Relaxed structures from a DFT study of these cases:
- a single Ir adatom on bare Si(100), with buckled dimers (p(2×2))
- a 2-atom Ir cluster on bare Si(100), with buckled dimers (p(2×2))
- a 3-atom Ir cluster on bare Si(100), with buckled dimers (p(2×2))

They can include metastable forms and reference structures, such as a clean host or a free molecule. Learned potentials proposed many of the starting structures, and made any amorphous part.

A slab (H16Ir3Si56, net moment 1 μB), relaxed in rev-vdW-DF2 with the first 32 atoms held:
75
Lattice="10.8715 0 0 0 10.8715 0 0 0 27.7" pbc="T T F"
H 0.814 0.798 2.007
H 6.227 0.815 2
H 1.92 1.904 2.007
H 7.338 1.927 2
H 3.515 3.532 2.007
H 8.969 3.509 2
H 4.622 4.638 2.007
H 10.08 4.621 2
H 6.25 6.233 2.007
H 0.791 6.251 2
H 7.356 7.34 2.007
H 1.903 7.362 2
H 3.533 8.945 2
H 8.951 8.968 2.007
H 4.644 10.056 2
H 10.057 10.074 2.007
Si 0 0 2.928
Si 5.436 0 2.928
Si 2.718 2.718 2.928
Si 8.154 2.718 2.928
Si 0 5.436 2.928
Si 5.436 5.436 2.928
Si 2.718 8.154 2.928
Si 8.154 8.154 2.928
Si 4.077 1.359 4.287
Si 9.513 1.359 4.287
Si 1.359 4.077 4.287
Si 6.795 4.077 4.287
Si 4.077 6.795 4.287
Si 9.513 6.795 4.287
Si 1.359 9.513 4.287
Si 6.795 9.513 4.287
Si 0.003 2.706 5.6
Si 2.717 5.47 5.633
Si 0.006 8.148 5.637
Si 2.747 10.85 5.631
Si 8.129 0.024 5.719
Si 5.48 2.681 5.673
Si 8.137 5.429 5.653
Si 5.41 8.168 5.698
Si 1.318 1.29 6.916
Si 4.071 4.063 6.918
Si 9.529 4.052 6.953
Si 6.732 6.732 7.038
Si 1.435 6.894 7.021
Si 9.461 9.418 7.01
Si 4.099 9.601 7.114
Si 6.826 1.424 7.216
Si 2.708 2.655 8.192
Si 0.063 5.434 8.215
Si 10.81 10.836 8.283
Si 5.212 5.471 8.407
Si 8.124 8.047 8.419
Si 8.269 2.839 8.548
Si 2.635 8.369 8.493
Si 5.459 0.03 8.614
Si 1.277 3.929 9.516
Si 9.44 6.489 9.644
Si 4.016 6.99 9.736
Si 9.686 1.399 9.787
Si 4.055 1.591 9.843
Si 6.759 9.298 9.919
Si 1.275 9.738 9.882
Ir 8.749 4.357 10.354
Si 4.844 3.786 10.531
Si 6.676 5.249 10.478
Si 8.81 10.223 10.611
Si 1.844 1.088 10.811
Si 2.949 5.186 10.762
Ir 0.192 2.697 11.192
Si 10.485 8.623 11.212
Si 5.801 7.462 11.28
Ir 10.086 6.417 11.86
Si 0.984 4.951 11.979
Si 9.604 4.136 12.569
